Relaxed structures from a DFT study of iPrOH adsorbed on bare Mo(110)

They can include metastable forms and reference structures, such as a clean host or a free molecule. Learned potentials proposed many of the starting structures, and made any amorphous part.

A slab (C3H8Mo64O), relaxed in r2SCAN+rVV10 with the first 32 atoms held:
76
Lattice="10.8912 0 0 -3.6304 10.2683 0 0 0 28" pbc="T T F"
Mo 0.908 1.284 5
Mo 3.63 1.284 5
Mo 6.353 1.284 5
Mo 9.076 1.284 5
Mo 0 3.851 5
Mo 2.723 3.851 5
Mo 5.446 3.851 5
Mo 8.168 3.851 5
Mo -0.908 6.418 5
Mo 1.815 6.418 5
Mo 4.538 6.418 5
Mo 7.261 6.418 5
Mo -1.815 8.985 5
Mo 0.908 8.985 5
Mo 3.63 8.985 5
Mo 6.353 8.985 5
Mo 0 0 7.223
Mo 2.723 0 7.223
Mo 5.446 0 7.223
Mo 8.168 0 7.223
Mo -0.908 2.567 7.223
Mo 1.815 2.567 7.223
Mo 4.538 2.567 7.223
Mo 7.261 2.567 7.223
Mo -1.815 5.134 7.223
Mo 0.908 5.134 7.223
Mo 3.63 5.134 7.223
Mo 6.353 5.134 7.223
Mo -2.723 7.701 7.223
Mo 0 7.701 7.223
Mo 2.723 7.701 7.223
Mo 5.446 7.701 7.223
Mo -0.913 6.422 9.441
Mo 7.266 6.414 9.442
Mo 0.91 1.287 9.456
Mo 3.632 1.283 9.454
Mo 6.353 1.283 9.456
Mo 9.075 1.282 9.457
Mo 2.726 3.843 9.452
Mo 8.168 3.849 9.453
Mo -0.002 3.851 9.454
Mo 5.437 3.855 9.454
Mo 1.823 6.419 9.46
Mo 4.53 6.416 9.46
Mo -1.815 8.987 9.45
Mo 0.917 8.982 9.454
Mo 3.627 8.99 9.457
Mo 6.356 8.988 9.451
Mo 0.871 5.11 11.542
Mo 5.495 7.733 11.536
Mo 0.001 0.013 11.591
Mo 8.169 0.002 11.599
Mo 1.817 2.559 11.591
Mo 4.527 2.588 11.589
Mo 7.256 2.569 11.587
Mo 9.981 2.554 11.592
Mo 3.671 5.137 11.638
Mo 6.364 5.148 11.591
Mo 9.057 5.141 11.589
Mo -2.704 7.697 11.593
Mo -0.012 7.696 11.583
Mo 2.677 7.697 11.644
Mo 1.826 10.248 11.59
Mo -0.901 10.267 11.588
O 3.224 6.404 13.564
H 4.111 6.635 13.895
H 1.42 5.735 14.201
C 2.33 6.077 14.71
H 1.629 8.106 14.824
H 3.155 4.098 14.861
C 2.959 4.96 15.501
C 2.06 7.345 15.479
H 2.981 7.738 15.919
H 3.897 5.283 15.96
H 2.281 4.652 16.299
H 1.356 7.141 16.287

A slab (C3H8Mo64O), relaxed in r2SCAN+rVV10 with the first 32 atoms held:
76
Lattice="10.8912 0 0 -3.6304 10.2683 0 0 0 28" pbc="T T F"
Mo 0.908 1.284 5
Mo 3.63 1.284 5
Mo 6.353 1.284 5
Mo 9.076 1.284 5
Mo 0 3.851 5
Mo 2.723 3.851 5
Mo 5.446 3.851 5
Mo 8.168 3.851 5
Mo -0.908 6.418 5
Mo 1.815 6.418 5
Mo 4.538 6.418 5
Mo 7.261 6.418 5
Mo -1.815 8.985 5
Mo 0.908 8.985 5
Mo 3.63 8.985 5
Mo 6.353 8.985 5
Mo 0 0 7.223
Mo 2.723 0 7.223
Mo 5.446 0 7.223
Mo 8.168 0 7.223
Mo -0.908 2.567 7.223
Mo 1.815 2.567 7.223
Mo 4.538 2.567 7.223
Mo 7.261 2.567 7.223
Mo -1.815 5.134 7.223
Mo 0.908 5.134 7.223
Mo 3.63 5.134 7.223
Mo 6.353 5.134 7.223
Mo -2.723 7.701 7.223
Mo 0 7.701 7.223
Mo 2.723 7.701 7.223
Mo 5.446 7.701 7.223
Mo -0.906 6.418 9.45
Mo 0.909 8.983 9.448
Mo 0.904 1.284 9.453
Mo 3.633 1.284 9.455
Mo 6.353 1.285 9.451
Mo 9.089 1.274 9.459
Mo 2.722 3.849 9.455
Mo -0.001 3.851 9.455
Mo 5.446 3.852 9.456
Mo 8.168 3.85 9.451
Mo 1.816 6.417 9.455
Mo 4.54 6.421 9.457
Mo 7.262 6.415 9.454
Mo -1.829 8.994 9.458
Mo 3.629 8.986 9.453
Mo 6.352 8.986 9.45
Mo 2.745 0.011 11.558
Mo 5.446 0 11.589
Mo -0.902 2.578 11.577
Mo 1.829 2.583 11.582
Mo 4.541 2.57 11.595
Mo 7.262 2.566 11.586
Mo -1.813 5.132 11.587
Mo 0.907 5.139 11.593
Mo 3.63 5.13 11.593
Mo 6.352 5.127 11.59
Mo 0.003 7.702 11.588
Mo 2.713 7.702 11.59
Mo 5.43 7.684 11.575
Mo 8.172 7.688 11.566
Mo 4.533 10.261 11.572
Mo 10.875 0.004 11.694
O -3.453 10.22 13.929
H 0.881 0.594 14.1
H -2.867 8.238 14.057
H 5.584 8.491 14.506
C 7.652 9.019 14.746
C 6.317 8.61 15.31
H -1.234 9.589 15.293
H 6.41 7.654 15.827
C -2.175 9.31 15.776
H 5.945 9.362 16.008
H -1.989 8.419 16.377
H -2.492 10.115 16.444

A slab (C3H8Mo64O), relaxed in r2SCAN+rVV10 with the first 32 atoms held:
76
Lattice="10.8912 0 0 -3.6304 10.2683 0 0 0 28" pbc="T T F"
Mo 0.908 1.284 5
Mo 3.63 1.284 5
Mo 6.353 1.284 5
Mo 9.076 1.284 5
Mo 0 3.851 5
Mo 2.723 3.851 5
Mo 5.446 3.851 5
Mo 8.168 3.851 5
Mo -0.908 6.418 5
Mo 1.815 6.418 5
Mo 4.538 6.418 5
Mo 7.261 6.418 5
Mo -1.815 8.985 5
Mo 0.908 8.985 5
Mo 3.63 8.985 5
Mo 6.353 8.985 5
Mo 0 0 7.223
Mo 2.723 0 7.223
Mo 5.446 0 7.223
Mo 8.168 0 7.223
Mo -0.908 2.567 7.223
Mo 1.815 2.567 7.223
Mo 4.538 2.567 7.223
Mo 7.261 2.567 7.223
Mo -1.815 5.134 7.223
Mo 0.908 5.134 7.223
Mo 3.63 5.134 7.223
Mo 6.353 5.134 7.223
Mo -2.723 7.701 7.223
Mo 0 7.701 7.223
Mo 2.723 7.701 7.223
Mo 5.446 7.701 7.223
Mo 6.356 1.283 9.449
Mo 8.169 3.849 9.449
Mo 2.723 3.851 9.449
Mo -0.909 6.419 9.449
Mo 0.907 8.984 9.45
Mo 0.91 1.287 9.456
Mo 3.632 1.282 9.454
Mo 9.077 1.283 9.455
Mo -0.002 3.851 9.454
Mo 5.431 3.861 9.458
Mo 1.83 6.408 9.459
Mo 4.537 6.416 9.452
Mo 7.262 6.417 9.455
Mo -1.816 8.986 9.455
Mo 3.63 8.985 9.456
Mo 6.352 8.983 9.454
Mo 5.447 -0.001 11.587
Mo 8.17 0.005 11.594
Mo 1.802 2.549 11.578
Mo 4.538 2.555 11.565
Mo 7.26 2.568 11.587
Mo 9.978 2.565 11.592
Mo -1.816 5.134 11.588
Mo 0.895 5.128 11.564
Mo 6.367 5.143 11.567
Mo -2.719 7.703 11.594
Mo 0.001 7.699 11.587
Mo 2.725 7.716 11.57
Mo 5.461 7.72 11.58
Mo -3.631 10.267 11.594
Mo -0.907 10.263 11.591
Mo 3.627 5.128 11.7
O 3.624 5.197 13.904
H 4.253 5.832 14.272
H 2.467 3.623 14.381
H 4.825 2.955 14.688
C 3.142 4.278 14.939
C 4.306 3.489 15.489
H 1.565 5.631 15.495
H 5.024 4.147 15.988
C 2.373 5.072 15.969
H 3.952 2.757 16.216
H 3.03 5.774 16.491
H 1.943 4.399 16.712

A slab (C3H8Mo64O), relaxed in r2SCAN+rVV10 with the first 32 atoms held:
76
Lattice="10.8912 0 0 -3.6304 10.2683 0 0 0 28" pbc="T T F"
Mo 0.908 1.284 5
Mo 3.63 1.284 5
Mo 6.353 1.284 5
Mo 9.076 1.284 5
Mo 0 3.851 5
Mo 2.723 3.851 5
Mo 5.446 3.851 5
Mo 8.168 3.851 5
Mo -0.908 6.418 5
Mo 1.815 6.418 5
Mo 4.538 6.418 5
Mo 7.261 6.418 5
Mo -1.815 8.985 5
Mo 0.908 8.985 5
Mo 3.63 8.985 5
Mo 6.353 8.985 5
Mo 0 0 7.223
Mo 2.723 0 7.223
Mo 5.446 0 7.223
Mo 8.168 0 7.223
Mo -0.908 2.567 7.223
Mo 1.815 2.567 7.223
Mo 4.538 2.567 7.223
Mo 7.261 2.567 7.223
Mo -1.815 5.134 7.223
Mo 0.908 5.134 7.223
Mo 3.63 5.134 7.223
Mo 6.353 5.134 7.223
Mo -2.723 7.701 7.223
Mo 0 7.701 7.223
Mo 2.723 7.701 7.223
Mo 5.446 7.701 7.223
Mo 6.351 1.284 9.449
Mo 8.17 3.851 9.449
Mo 4.537 6.418 9.449
Mo 0.906 1.281 9.456
Mo 3.631 1.284 9.457
Mo 9.076 1.287 9.45
Mo 5.447 3.849 9.454
Mo 0.002 3.852 9.454
Mo 2.724 3.854 9.457
Mo -0.907 6.417 9.45
Mo 1.813 6.418 9.453
Mo 7.246 6.426 9.46
Mo -1.814 8.984 9.457
Mo 0.909 8.986 9.452
Mo 3.642 8.974 9.457
Mo 6.351 8.983 9.453
Mo 0.006 0.019 11.583
Mo 2.724 0 11.594
Mo 5.447 0.003 11.588
Mo 8.174 0.022 11.562
Mo 1.814 2.563 11.592
Mo 4.538 2.559 11.589
Mo 7.262 2.565 11.586
Mo 9.981 2.57 11.593
Mo -1.808 5.13 11.582
Mo 0.902 5.134 11.59
Mo 3.617 5.122 11.576
Mo 6.35 5.124 11.572
Mo -2.707 7.707 11.57
Mo 0.003 7.701 11.588
Mo 2.719 7.699 11.575
Mo 5.446 7.704 11.695
O 5.519 7.82 13.974
H 5.549 8.79 14.032
H 6.09 5.274 14.216
H 7.522 7.319 14.216
C 6.595 7.288 14.815
C 6.24 5.86 15.132
H 7.047 5.389 15.694
H 5.316 5.812 15.712
H 6.995 9.196 15.74
C 6.742 8.173 16.03
H 5.819 8.184 16.613
H 7.549 7.801 16.664

A slab (C3H8Mo64O), relaxed in rev-vdW-DF2 with the first 32 atoms held:
76
Lattice="10.9054 0 0 -3.6351 10.2817 0 0 0 28.0364" pbc="T T F"
Mo 0.909 1.286 5.007
Mo 3.635 1.286 5.007
Mo 6.361 1.286 5.007
Mo 9.088 1.286 5.007
Mo 0 3.856 5.007
Mo 2.727 3.856 5.007
Mo 5.453 3.856 5.007
Mo 8.179 3.856 5.007
Mo -0.909 6.426 5.007
Mo 1.817 6.426 5.007
Mo 4.544 6.426 5.007
Mo 7.27 6.426 5.007
Mo -1.817 8.997 5.007
Mo 0.909 8.997 5.007
Mo 3.635 8.997 5.007
Mo 6.361 8.997 5.007
Mo 0 0 7.232
Mo 2.727 0 7.232
Mo 5.453 0 7.232
Mo 8.179 0 7.232
Mo -0.909 2.57 7.232
Mo 1.817 2.57 7.232
Mo 4.544 2.57 7.232
Mo 7.27 2.57 7.232
Mo -1.817 5.141 7.232
Mo 0.909 5.141 7.232
Mo 3.635 5.141 7.232
Mo 6.361 5.141 7.232
Mo -2.727 7.711 7.232
Mo 0 7.711 7.232
Mo 2.727 7.711 7.232
Mo 5.453 7.711 7.232
Mo 0.912 1.289 9.466
Mo 3.637 1.284 9.465
Mo 6.361 1.285 9.466
Mo 9.086 1.282 9.468
Mo 2.729 3.848 9.462
Mo -0.003 3.854 9.463
Mo 5.444 3.86 9.465
Mo 8.178 3.854 9.463
Mo -0.914 6.429 9.453
Mo 1.826 6.428 9.471
Mo 4.536 6.424 9.471
Mo 7.275 6.423 9.454
Mo -1.818 8.999 9.461
Mo 0.918 8.993 9.465
Mo 3.632 9.001 9.468
Mo 6.366 9 9.46
Mo 0.002 0.012 11.603
Mo 8.18 0.001 11.612
Mo 1.818 2.563 11.604
Mo 4.533 2.588 11.603
Mo 7.264 2.573 11.6
Mo 9.993 2.559 11.605
Mo 0.872 5.114 11.554
Mo 3.675 5.141 11.646
Mo 9.069 5.147 11.603
Mo 6.374 5.153 11.606
Mo -2.708 7.708 11.607
Mo -0.012 7.706 11.596
Mo 5.5 7.745 11.55
Mo -0.902 10.28 11.601
Mo 1.828 10.264 11.604
Mo 2.678 7.71 11.654
O 3.236 6.412 13.581
H 4.138 6.653 13.903
H 1.423 5.745 14.224
C 2.343 6.08 14.738
H 3.158 4.083 14.865
H 1.654 8.123 14.868
C 2.967 4.946 15.519
C 2.078 7.346 15.521
H 3.916 5.258 15.986
H 3.003 7.731 15.979
H 2.282 4.631 16.32
H 1.359 7.137 16.326

A slab (C3H8Mo64O), relaxed in vdW-DF2 with the first 32 atoms held:
76
Lattice="11.1831 0 0 -3.7277 10.5435 0 0 0 28.7504" pbc="T T F"
Mo 0.932 1.318 5.134
Mo 3.727 1.318 5.134
Mo 6.523 1.318 5.134
Mo 9.319 1.318 5.134
Mo 0 3.954 5.134
Mo 2.796 3.954 5.134
Mo 5.592 3.954 5.134
Mo 8.387 3.954 5.134
Mo -0.932 6.59 5.134
Mo 1.864 6.59 5.134
Mo 4.66 6.59 5.134
Mo 7.456 6.59 5.134
Mo -1.864 9.226 5.134
Mo 0.932 9.226 5.134
Mo 3.727 9.226 5.134
Mo 6.523 9.226 5.134
Mo 0 0 7.417
Mo 2.796 0 7.417
Mo 5.592 0 7.417
Mo 8.387 0 7.417
Mo -0.932 2.636 7.417
Mo 1.864 2.636 7.417
Mo 4.66 2.636 7.417
Mo 7.456 2.636 7.417
Mo -1.864 5.272 7.417
Mo 0.932 5.272 7.417
Mo 3.727 5.272 7.417
Mo 6.523 5.272 7.417
Mo -2.796 7.907 7.417
Mo 0 7.907 7.417
Mo 2.796 7.907 7.417
Mo 5.592 7.907 7.417
Mo 0.935 1.322 9.711
Mo 3.73 1.317 9.71
Mo 6.523 1.318 9.711
Mo 9.318 1.315 9.712
Mo 2.8 3.947 9.708
Mo -0.002 3.954 9.708
Mo 5.582 3.959 9.71
Mo 8.387 3.952 9.707
Mo -0.938 6.594 9.696
Mo 1.874 6.591 9.718
Mo 4.651 6.587 9.718
Mo 7.461 6.585 9.698
Mo -1.864 9.227 9.706
Mo 0.942 9.221 9.709
Mo 3.724 9.229 9.714
Mo 6.528 9.229 9.705
Mo 0.89 5.24 11.849
Mo 5.644 7.946 11.847
Mo 0.003 0.015 11.902
Mo 8.392 0.002 11.908
Mo 1.862 2.628 11.902
Mo 7.449 2.639 11.897
Mo 10.248 2.621 11.903
Mo 4.648 2.655 11.901
Mo 3.774 5.261 11.945
Mo 6.539 5.282 11.902
Mo 9.301 5.278 11.9
Mo -2.777 7.904 11.904
Mo -0.011 7.903 11.895
Mo -0.925 10.541 11.898
Mo 1.876 10.526 11.903
Mo 2.743 7.918 11.95
O 3.35 6.58 14.003
H 4.247 6.836 14.306
H 1.548 5.952 14.751
C 2.484 6.267 15.218
H 3.26 4.246 15.347
H 1.846 8.331 15.391
C 3.12 5.117 15.991
C 2.282 7.55 16.016
H 4.09 5.409 16.405
H 3.23 7.912 16.424
H 2.469 4.832 16.821
H 1.604 7.357 16.852
